Relaxed structures: I4/mcm Cr5B3(001) on I-4 ZnAl2Se4(100)

2 cells of Cr5B3(001) on 1 of ZnAl2Se4(100), with [100] along [010]; the film is strained by +2.6% and +0.4% in the plane and −0.7% along its normal. The learned potential PET-MAD placed the film on the substrate, for up to three pairs of terminations. DFT then relaxed up to 6 Å on each side of the interface, with the rest of the substrate held and the rest of the film rigid, and the same atoms of each slab alone.

The interface (14 Al, 36 B, 60 Cr, 28 Se and 7 Zn atoms), relaxed in r2SCAN+rVV10:
145
Lattice="5.5429 0 0 0 10.8518 0 0 0 48" pbc="T T F"
Se 1.463 1.282 6.996
Se 4.113 4.137 7.107
Al 2.74 2.65 8.339
Zn 0.349 0.457 8.828
Al 5.171 4.981 8.928
Se 4.135 6.881 9.884
Se 1.454 9.416 9.938
Se 4.095 1.47 10.034
Se 1.417 3.954 10.002
Zn 2.758 5.45 11.385
Al 0.011 8.152 11.366
Al 2.786 10.835 11.353
Se 1.373 1.414 12.683
Se 4.231 3.991 12.735
Se 1.403 6.86 12.826
Se 4.083 9.417 12.77
Zn 0 0 14.138
Al 2.771 2.713 14.138
Al 0 5.426 14.138
Se 4.14 6.86 15.45
Se 1.312 3.991 15.541
Se 1.46 9.417 15.506
Se 4.175 1.435 15.598
Al 2.771 0 16.91
Zn 2.771 5.426 16.91
Al 0 8.139 16.91
Se 1.368 1.435 18.221
Se 4.231 3.991 18.278
Se 4.083 9.417 18.313
Se 1.403 6.86 18.369
Zn 0 0 19.681
Al 2.771 2.713 19.681
Al 0 5.426 19.681
Se 1.463 9.338 20.923
Se 4.135 6.827 21.015
Se 4.19 1.436 21.135
Se 1.315 4.004 21.119
Al 2.745 10.776 22.326
Al 0.046 8.11 22.413
Zn 2.697 5.492 22.529
Se 1.375 1.191 23.73
Se 4.23 9.534 23.737
Se 1.232 6.839 24.028
Se 4.24 4.372 24.127
Al 2.986 2.474 24.778
Zn 2.89 8.202 25.338
Al 4.07 5.882 26.186
Se 4.135 0.763 26.296
Se 1.343 3.375 26.355
Cr 0.35 1.575 27.818
Cr 3.119 2.373 27.821
Cr 0.41 6.971 27.799
Cr 3.16 7.705 27.791
Cr 5.068 9.717 27.798
Cr 2.398 10.486 27.79
Cr 5.132 4.254 27.852
Cr 2.272 5.011 27.859
B 2.008 1.214 29.129
B 4.779 8.089 29.106
Cr 1.355 8.722 29.118
B 3.482 9.332 29.119
B 0.731 10.798 29.101
Cr 4.137 0.555 29.229
B 4.758 2.654 29.166
B 3.48 3.937 29.167
B 0.697 5.4 29.174
Cr 4.133 6.011 29.152
B 1.998 6.644 29.163
Cr 1.344 3.3 29.306
Cr 0.424 1.486 30.611
Cr 3.184 2.372 30.619
Cr 5.058 4.216 30.63
Cr 2.297 5.1 30.626
Cr 0.402 6.953 30.61
Cr 3.187 7.802 30.605
Cr 5.08 9.635 30.599
Cr 2.296 10.499 30.598
B 4.128 0.573 31.612
B 1.352 3.295 31.628
B 4.128 6.016 31.611
B 1.361 8.724 31.614
Cr 2.31 1.511 32.636
Cr 5.084 2.366 32.636
Cr 3.174 4.225 32.636
Cr 0.402 5.079 32.636
Cr 2.31 6.937 32.636
Cr 5.084 7.792 32.636
Cr 3.174 9.651 32.636
Cr 0.402 10.505 32.636
Cr 4.128 0.583 34.064
B 0.707 1.222 34.065
B 3.479 2.655 34.065
Cr 1.357 3.296 34.065
B 4.778 3.934 34.064
B 2.006 5.369 34.066
Cr 4.128 6.008 34.064
B 0.707 6.648 34.065
B 3.479 8.081 34.065
Cr 1.357 8.721 34.065
B 4.778 9.36 34.064
B 2.006 10.795 34.066
Cr 2.311 1.511 35.493
Cr 5.084 2.366 35.495
Cr 3.175 4.223 35.494
Cr 0.4 5.08 35.493
Cr 2.311 6.937 35.493
Cr 5.084 7.792 35.495
Cr 3.175 9.649 35.494
Cr 0.4 10.506 35.493
B 4.127 0.583 36.507
B 1.358 3.295 36.508
B 4.127 6.009 36.507
B 1.358 8.721 36.508
Cr 0.402 1.512 37.524
Cr 3.174 2.368 37.524
Cr 5.082 4.225 37.524
Cr 2.312 5.081 37.525
Cr 0.402 6.938 37.524
Cr 3.174 7.794 37.524
Cr 5.082 9.65 37.524
Cr 2.312 10.507 37.525
Cr 4.128 0.583 38.852
Cr 1.356 3.296 38.852
Cr 4.128 6.009 38.852
Cr 1.356 8.722 38.852
B 1.991 1.206 39.009
B 4.762 2.671 39.01
B 3.493 3.919 39.009
B 0.722 5.385 39.009
B 1.991 6.632 39.009
B 4.762 8.097 39.01
B 3.493 9.345 39.009
B 0.722 10.81 39.009
Cr 0.347 1.57 40.4
Cr 3.116 2.31 40.399
Cr 5.138 4.283 40.397
Cr 2.367 5.024 40.399
Cr 0.347 6.996 40.4
Cr 3.116 7.736 40.399
Cr 5.138 9.709 40.397
Cr 2.367 10.45 40.399
B 4.129 0.584 40.994
B 1.357 3.297 40.995
B 4.129 6.01 40.994
B 1.357 8.723 40.995

The strained slab of I4/mcm Cr5B3(001) alone (36 B and 60 Cr atoms), relaxed in r2SCAN+rVV10:
96
Lattice="5.5429 0 0 0 10.8518 0 0 0 26.88" pbc="T T F"
Cr 0.395 1.542 6.879
Cr 3.167 2.32 6.879
Cr 5.091 4.255 6.879
Cr 2.32 5.032 6.879
Cr 0.395 6.968 6.879
Cr 3.167 7.746 6.879
Cr 5.091 9.68 6.879
Cr 2.32 10.458 6.879
Cr 4.129 0.574 8.132
Cr 1.358 3.287 8.132
Cr 4.129 6 8.133
Cr 1.358 8.713 8.132
B 2.004 1.202 8.186
B 4.775 2.659 8.186
B 3.483 3.915 8.186
B 0.712 5.372 8.186
B 2.004 6.628 8.186
B 4.776 8.085 8.186
B 3.483 9.341 8.186
B 0.712 10.798 8.186
Cr 0.409 1.504 9.64
Cr 3.18 2.358 9.64
Cr 5.079 4.216 9.64
Cr 2.307 5.071 9.64
Cr 0.409 6.929 9.64
Cr 3.18 7.784 9.64
Cr 5.079 9.642 9.64
Cr 2.307 10.497 9.64
B 4.129 0.574 10.634
B 1.358 3.287 10.634
B 4.129 6 10.634
B 1.358 8.713 10.634
Cr 2.311 1.503 11.66
Cr 5.085 2.358 11.66
Cr 3.175 4.217 11.661
Cr 0.403 5.07 11.66
Cr 2.311 6.929 11.66
Cr 5.085 7.784 11.66
Cr 3.175 9.642 11.661
Cr 0.403 10.496 11.66
Cr 4.129 0.574 13.089
B 0.708 1.214 13.089
B 3.48 2.647 13.089
Cr 1.358 3.287 13.089
B 4.779 3.926 13.088
B 2.007 5.361 13.09
Cr 4.129 6 13.089
B 0.708 6.64 13.089
B 3.48 8.072 13.089
Cr 1.358 8.713 13.089
B 4.779 9.352 13.088
B 2.007 10.786 13.09
Cr 2.312 1.503 14.517
Cr 5.085 2.358 14.519
Cr 3.176 4.215 14.519
Cr 0.401 5.071 14.518
Cr 2.312 6.929 14.517
Cr 5.085 7.784 14.519
Cr 3.176 9.641 14.519
Cr 0.401 10.497 14.518
B 4.128 0.575 15.531
B 1.359 3.287 15.532
B 4.128 6.001 15.531
B 1.359 8.713 15.532
Cr 0.404 1.504 16.548
Cr 3.175 2.36 16.549
Cr 5.083 4.216 16.548
Cr 2.314 5.072 16.549
Cr 0.404 6.93 16.548
Cr 3.175 7.786 16.549
Cr 5.083 9.642 16.548
Cr 2.314 10.498 16.549
Cr 4.129 0.575 17.876
Cr 1.357 3.288 17.877
Cr 4.129 6.001 17.876
Cr 1.357 8.714 17.877
B 1.992 1.198 18.033
B 4.763 2.663 18.034
B 3.494 3.911 18.034
B 0.723 5.376 18.033
B 1.992 6.624 18.033
B 4.763 8.088 18.034
B 3.494 9.337 18.034
B 0.723 10.802 18.033
Cr 0.348 1.561 19.424
Cr 3.117 2.302 19.423
Cr 5.139 4.275 19.422
Cr 2.368 5.016 19.423
Cr 0.348 6.987 19.424
Cr 3.117 7.728 19.423
Cr 5.139 9.7 19.422
Cr 2.368 10.442 19.423
B 4.13 0.576 20.018
B 1.358 3.289 20.02
B 4.13 6.001 20.018
B 1.358 8.715 20.02

The interface (14 Al, 36 B, 60 Cr, 28 Se and 7 Zn atoms), relaxed in r2SCAN+rVV10:
145
Lattice="5.5429 0 0 0 10.8518 0 0 0 48" pbc="T T F"
Se 1.463 1.282 6.967
Se 4.113 4.137 7.079
Al 2.74 2.65 8.31
Zn 0.349 0.457 8.799
Al 5.171 4.981 8.9
Se 4.135 6.881 9.856
Se 1.454 9.416 9.909
Se 4.095 1.47 10.006
Se 1.417 3.954 9.973
Al 0.011 8.152 11.338
Al 2.786 10.835 11.324
Zn 2.758 5.45 11.357
Se 1.373 1.414 12.654
Se 4.231 3.991 12.706
Se 4.083 9.417 12.741
Se 1.403 6.86 12.798
Zn 0 0 14.109
Al 2.771 2.713 14.109
Al 0 5.426 14.109
Se 4.14 6.86 15.421
Se 1.312 3.991 15.513
Se 1.46 9.417 15.478
Se 4.175 1.435 15.569
Al 2.771 0 16.881
Zn 2.771 5.426 16.881
Al 0 8.139 16.881
Se 1.368 1.435 18.193
Se 4.231 3.991 18.249
Se 1.403 6.86 18.34
Se 4.083 9.417 18.284
Zn 0 0 19.652
Al 2.771 2.713 19.652
Al 0 5.426 19.652
Se 4.144 6.847 20.931
Se 1.5 9.475 20.942
Se 4.181 1.45 21.137
Se 1.298 3.973 21.071
Al 0.049 8.175 22.297
Al 2.731 0.037 22.449
Zn 2.735 5.447 22.39
Se 4.211 9.471 23.731
Se 1.33 6.869 23.755
Se 1.455 1.245 24.016
Se 4.135 4.205 24.025
Al 2.966 2.517 25.281
Zn 2.951 7.97 25.285
Se 1.145 4.749 25.972
Al 4.226 5.528 26.106
Se 4.426 0.108 26.47
B 1.659 2.737 27.128
B 1.679 8.18 27.082
Cr 0.697 1.028 27.813
Cr 3.404 1.844 27.809
Cr 5.464 3.719 27.838
Cr 0.714 6.411 27.791
Cr 3.422 7.227 27.787
Cr 5.495 9.109 27.797
Cr 2.657 9.905 27.805
Cr 2.622 4.493 27.867
B 5.08 7.543 29.135
B 3.816 8.811 29.145
Cr 4.454 0.037 29.23
B 2.319 0.668 29.158
B 5.075 2.119 29.169
B 3.808 3.391 29.185
B 1.017 4.849 29.223
Cr 4.441 5.471 29.198
B 2.311 6.104 29.172
B 1.035 10.267 29.155
Cr 1.659 2.764 29.307
Cr 1.679 8.182 29.273
Cr 0.731 0.96 30.631
Cr 3.505 1.822 30.633
Cr 0.718 6.402 30.634
Cr 3.512 7.258 30.624
Cr 5.38 9.107 30.625
Cr 2.62 9.977 30.625
Cr 5.37 3.681 30.655
Cr 2.614 4.554 30.65
B 4.447 0.041 31.647
B 1.668 2.754 31.648
B 1.674 8.186 31.642
B 4.441 5.476 31.652
Cr 2.628 0.974 32.661
Cr 5.397 1.829 32.662
Cr 3.489 3.688 32.662
Cr 0.719 4.542 32.662
Cr 2.628 6.4 32.661
Cr 5.397 7.255 32.662
Cr 3.489 9.114 32.662
Cr 0.719 9.967 32.662
Cr 4.444 0.045 34.091
B 1.023 0.686 34.09
B 3.794 2.118 34.091
Cr 1.672 2.758 34.09
B 5.093 3.398 34.092
B 2.322 4.832 34.09
Cr 4.444 5.471 34.091
B 1.023 6.112 34.09
B 3.794 7.544 34.091
Cr 1.672 8.184 34.09
B 5.093 8.824 34.092
B 2.322 10.258 34.09
Cr 2.628 0.974 35.521
Cr 5.398 1.829 35.519
Cr 3.488 3.687 35.519
Cr 0.72 4.543 35.52
Cr 2.628 6.4 35.521
Cr 5.398 7.255 35.519
Cr 3.488 9.113 35.519
Cr 0.72 9.969 35.52
B 4.446 0.045 36.521
B 1.673 2.758 36.527
B 4.446 5.47 36.521
B 1.673 8.184 36.527
Cr 0.71 0.97 37.533
Cr 3.499 1.825 37.536
Cr 5.39 3.689 37.537
Cr 2.636 4.544 37.533
Cr 0.71 6.395 37.533
Cr 3.499 7.251 37.536
Cr 5.39 9.114 37.537
Cr 2.636 9.97 37.533
Cr 1.674 2.756 38.9
Cr 1.674 8.182 38.9
B 2.318 0.67 38.99
B 5.08 2.125 39.009
B 3.809 3.39 39.011
B 1.028 4.846 38.988
B 2.318 6.096 38.99
B 5.08 7.551 39.009
B 3.809 8.816 39.011
B 1.028 10.272 38.988
Cr 4.445 0.044 39.054
Cr 4.445 5.47 39.054
Cr 0.747 1.032 40.343
Cr 3.428 1.831 40.347
Cr 5.465 3.685 40.347
Cr 2.595 4.483 40.341
Cr 0.747 6.458 40.343
Cr 3.428 7.257 40.347
Cr 5.465 9.111 40.347
Cr 2.595 9.909 40.341
B 1.676 2.757 41.047
B 1.676 8.183 41.047

The strained slab of I4/mcm Cr5B3(001) alone (36 B and 60 Cr atoms), relaxed in r2SCAN+rVV10:
96
Lattice="5.5429 0 0 0 10.8518 0 0 0 28" pbc="T T F"
B 1.675 2.771 7.015
B 1.676 8.197 7.015
Cr 0.736 1.057 7.755
Cr 3.416 1.826 7.751
Cr 5.478 3.716 7.751
Cr 2.615 4.485 7.755
Cr 0.736 6.483 7.755
Cr 3.416 7.252 7.751
Cr 5.478 9.142 7.751
Cr 2.615 9.911 7.755
Cr 4.447 0.058 9.088
B 2.322 0.681 9.084
B 5.083 2.14 9.062
B 3.811 3.402 9.062
B 1.029 4.861 9.084
Cr 4.447 5.484 9.088
B 2.322 6.107 9.084
B 5.083 7.566 9.062
B 3.811 8.827 9.062
B 1.029 10.287 9.084
Cr 1.675 2.771 9.164
Cr 1.675 8.197 9.164
Cr 0.721 0.974 10.555
Cr 3.519 1.843 10.553
Cr 5.375 3.699 10.553
Cr 2.63 4.568 10.555
Cr 0.721 6.4 10.555
Cr 3.519 7.269 10.553
Cr 5.375 9.125 10.553
Cr 2.63 9.994 10.555
B 1.675 2.771 11.546
B 1.675 8.197 11.546
B 4.447 0.058 11.567
B 4.447 5.484 11.567
Cr 2.631 0.987 12.572
Cr 5.4 1.842 12.573
Cr 3.492 3.701 12.572
Cr 0.722 4.554 12.573
Cr 2.631 6.413 12.572
Cr 5.4 7.268 12.573
Cr 3.492 9.127 12.572
Cr 0.722 9.98 12.573
Cr 4.447 0.058 14.002
B 1.026 0.698 14.001
B 3.797 2.131 14.002
Cr 1.675 2.771 14.001
B 5.096 3.41 14.002
B 2.325 4.845 14.001
Cr 4.447 5.484 14.002
B 1.026 6.124 14.001
B 3.797 7.557 14.002
Cr 1.675 8.197 14.001
B 5.096 8.836 14.002
B 2.325 10.271 14.001
Cr 2.631 0.987 15.432
Cr 5.401 1.842 15.43
Cr 3.49 3.7 15.43
Cr 0.723 4.556 15.431
Cr 2.631 6.413 15.432
Cr 5.401 7.268 15.43
Cr 3.49 9.125 15.43
Cr 0.723 9.982 15.431
B 4.449 0.057 16.432
B 1.676 2.771 16.438
B 4.449 5.483 16.432
B 1.676 8.197 16.438
Cr 0.713 0.982 17.444
Cr 3.502 1.838 17.447
Cr 5.393 3.701 17.448
Cr 2.639 4.557 17.444
Cr 0.713 6.408 17.444
Cr 3.502 7.264 17.447
Cr 5.393 9.127 17.448
Cr 2.639 9.983 17.444
Cr 1.677 2.769 18.811
Cr 1.677 8.195 18.811
B 2.321 0.683 18.901
B 5.082 2.138 18.92
B 3.812 3.402 18.922
B 1.03 4.859 18.899
B 2.321 6.109 18.901
B 5.082 7.564 18.92
B 3.812 8.828 18.922
B 1.03 10.285 18.899
Cr 4.448 0.057 18.965
Cr 4.448 5.483 18.965
Cr 0.75 1.044 20.254
Cr 3.431 1.844 20.258
Cr 5.467 3.698 20.258
Cr 2.598 4.496 20.252
Cr 0.75 6.47 20.254
Cr 3.431 7.269 20.258
Cr 5.467 9.124 20.258
Cr 2.598 9.921 20.252
B 1.679 2.769 20.957
B 1.679 8.195 20.957

The interface (14 Al, 36 B, 60 Cr, 28 Se and 7 Zn atoms), relaxed in r2SCAN+rVV10:
145
Lattice="5.5429 0 0 0 10.8518 0 0 0 48" pbc="T T F"
Se 1.463 1.282 7.238
Se 4.113 4.137 7.349
Al 2.74 2.65 8.581
Zn 0.349 0.457 9.07
Al 5.171 4.981 9.171
Se 4.135 6.881 10.126
Se 1.417 3.954 10.244
Se 1.454 9.416 10.18
Se 4.095 1.47 10.277
Zn 2.758 5.45 11.627
Al 0.011 8.152 11.609
Al 2.786 10.835 11.595
Se 1.373 1.414 12.925
Se 4.231 3.991 12.977
Se 4.083 9.417 13.012
Se 1.403 6.86 13.068
Zn 0 0 14.38
Al 2.771 2.713 14.38
Al 0 5.426 14.38
Se 4.14 6.86 15.692
Se 1.46 9.417 15.748
Se 4.175 1.435 15.84
Se 1.312 3.991 15.784
Al 2.771 0 17.152
Zn 2.771 5.426 17.152
Al 0 8.139 17.152
Se 1.368 1.435 18.464
Se 4.231 3.991 18.52
Se 1.403 6.86 18.611
Se 4.083 9.417 18.555
Zn 0 0 19.923
Al 2.771 2.713 19.923
Al 0 5.426 19.923
Se 4.126 6.899 21.17
Se 1.463 9.376 21.195
Se 1.327 4.005 21.344
Se 4.157 1.417 21.402
Al 5.51 8.192 22.643
Zn 2.703 5.572 22.671
Al 2.803 10.711 22.655
Se 4.396 4.265 23.926
Se 1.323 1.186 24.038
Se 4.153 9.421 24.11
Se 1.347 7.005 24.168
Al 2.933 2.728 24.923
Al 5.384 5.751 25.687
Zn 1.027 10.633 26.114
Se 1.615 4.2 26.209
Se 3.942 1.027 26.357
B 1.539 7.032 27.542
B 4.396 4.387 27.584
B 4.398 9.666 27.599
B 1.547 1.628 27.665
Cr 5.353 0.677 28.248
Cr 3.394 2.579 28.212
Cr 0.623 3.385 28.241
Cr 2.548 5.284 28.2
Cr 3.344 7.992 28.211
Cr 0.585 8.78 28.225
Cr 2.672 10.783 28.164
Cr 5.344 6.09 28.254
B 4.998 2.262 29.632
B 2.234 3.713 29.635
B 0.95 4.976 29.625
B 3.715 6.425 29.614
B 4.997 7.686 29.608
B 2.249 9.147 29.568
B 0.976 10.389 29.596
B 3.723 1.001 29.652
Cr 1.596 7.06 29.739
Cr 1.599 1.623 29.786
Cr 4.361 4.347 29.758
Cr 4.376 9.761 29.752
Cr 5.314 0.697 31.087
Cr 3.418 2.556 31.092
Cr 0.65 3.424 31.089
Cr 2.538 5.273 31.079
Cr 5.306 6.141 31.089
Cr 3.424 7.989 31.079
Cr 0.662 8.844 31.077
Cr 2.537 10.683 31.082
B 1.591 1.629 32.107
B 4.364 4.349 32.104
B 1.598 7.06 32.107
B 4.37 9.766 32.106
Cr 3.411 0.702 33.114
Cr 5.319 2.56 33.114
Cr 2.55 3.415 33.114
Cr 0.64 5.274 33.114
Cr 3.411 6.128 33.114
Cr 5.319 7.986 33.114
Cr 2.55 8.841 33.114
Cr 0.64 10.7 33.114
B 5.015 0.992 34.544
Cr 1.594 1.631 34.542
B 3.716 2.271 34.543
B 0.945 3.704 34.542
Cr 4.366 4.345 34.543
B 2.244 4.983 34.542
B 5.015 6.418 34.544
Cr 1.594 7.057 34.542
B 3.716 7.697 34.543
B 0.945 9.13 34.542
Cr 4.366 9.77 34.543
B 2.244 10.409 34.542
Cr 3.409 0.703 35.971
Cr 5.319 2.56 35.971
Cr 2.55 3.416 35.973
Cr 0.641 5.272 35.972
Cr 3.409 6.129 35.971
Cr 5.319 7.986 35.971
Cr 2.55 8.841 35.973
Cr 0.641 10.698 35.972
B 1.595 1.632 36.983
B 4.367 4.345 36.982
B 1.595 7.058 36.983
B 4.367 9.77 36.982
Cr 5.322 0.704 37.981
Cr 3.413 2.561 37.98
Cr 0.64 3.417 37.981
Cr 2.55 5.275 37.98
Cr 5.322 6.129 37.981
Cr 3.413 7.987 37.98
Cr 0.64 8.842 37.981
Cr 2.55 10.701 37.98
B 3.723 1.004 39.443
B 5.01 2.259 39.441
B 2.238 3.718 39.441
B 0.952 4.974 39.438
B 3.723 6.43 39.443
B 5.01 7.685 39.441
B 2.238 9.144 39.441
B 0.952 10.4 39.438
Cr 1.596 1.633 39.504
Cr 4.368 4.346 39.505
Cr 1.596 7.059 39.504
Cr 4.368 9.771 39.505
Cr 5.314 0.681 40.77
Cr 3.421 2.583 40.769
Cr 0.646 3.4 40.77
Cr 2.536 5.295 40.769
Cr 5.314 6.107 40.77
Cr 3.421 8.009 40.769
Cr 0.646 8.826 40.77
Cr 2.536 10.721 40.769

The strained slab of I4/mcm Cr5B3(001) alone (36 B and 60 Cr atoms), relaxed in r2SCAN+rVV10:
96
Lattice="5.5429 0 0 0 10.8518 0 0 0 26.88" pbc="T T F"
B 1.593 1.647 6.853
B 4.364 4.36 6.853
B 1.593 7.073 6.853
B 4.364 9.786 6.853
Cr 5.376 0.664 7.491
Cr 3.352 2.63 7.491
Cr 0.579 3.376 7.491
Cr 2.606 5.343 7.491
Cr 5.376 6.089 7.491
Cr 3.352 8.056 7.491
Cr 0.579 8.802 7.491
Cr 2.606 10.769 7.491
B 3.726 1.021 8.85
B 5.002 2.273 8.85
B 2.23 3.734 8.85
B 0.955 4.986 8.85
B 3.726 6.447 8.85
B 5.002 7.699 8.85
B 2.23 9.16 8.85
B 0.955 10.412 8.85
Cr 1.593 1.647 8.997
Cr 4.364 4.36 8.997
Cr 1.593 7.073 8.997
Cr 4.364 9.786 8.997
Cr 5.301 0.727 10.337
Cr 3.426 2.566 10.337
Cr 0.655 3.44 10.337
Cr 2.53 5.279 10.337
Cr 5.301 6.153 10.337
Cr 3.426 7.992 10.337
Cr 0.655 8.866 10.337
Cr 2.53 10.705 10.337
B 1.592 1.647 11.356
B 4.364 4.36 11.356
B 1.592 7.073 11.356
B 4.364 9.786 11.356
Cr 3.409 0.717 12.36
Cr 5.317 2.576 12.361
Cr 2.548 3.43 12.36
Cr 0.639 5.289 12.361
Cr 3.409 6.143 12.36
Cr 5.317 8.002 12.361
Cr 2.548 8.856 12.36
Cr 0.639 10.715 12.361
B 5.013 1.007 13.79
Cr 1.592 1.647 13.789
B 3.714 2.287 13.79
B 0.943 3.719 13.789
Cr 4.364 4.36 13.79
B 2.242 4.998 13.789
B 5.013 6.433 13.79
Cr 1.592 7.073 13.789
B 3.714 7.713 13.79
B 0.943 9.145 13.789
Cr 4.364 9.786 13.79
B 2.242 10.424 13.789
Cr 3.407 0.718 15.218
Cr 5.318 2.576 15.218
Cr 2.548 3.431 15.22
Cr 0.64 5.288 15.219
Cr 3.407 6.144 15.218
Cr 5.318 8.001 15.218
Cr 2.548 8.857 15.22
Cr 0.64 10.713 15.219
B 1.593 1.647 16.23
B 4.366 4.36 16.229
B 1.593 7.073 16.23
B 4.366 9.786 16.229
Cr 5.32 0.719 17.228
Cr 3.411 2.577 17.227
Cr 0.638 3.432 17.228
Cr 2.548 5.29 17.227
Cr 5.32 6.145 17.228
Cr 3.411 8.003 17.227
Cr 0.638 8.858 17.228
Cr 2.548 10.716 17.227
B 3.721 1.019 18.69
B 5.008 2.274 18.688
B 2.237 3.733 18.688
B 0.951 4.989 18.685
B 3.721 6.445 18.69
B 5.008 7.7 18.688
B 2.237 9.159 18.688
B 0.951 10.415 18.685
Cr 1.595 1.649 18.75
Cr 4.366 4.361 18.751
Cr 1.595 7.075 18.75
Cr 4.366 9.787 18.751
Cr 5.312 0.696 20.016
Cr 3.419 2.598 20.016
Cr 0.644 3.416 20.016
Cr 2.534 5.311 20.016
Cr 5.312 6.122 20.016
Cr 3.419 8.024 20.016
Cr 0.644 8.841 20.016
Cr 2.534 10.736 20.016
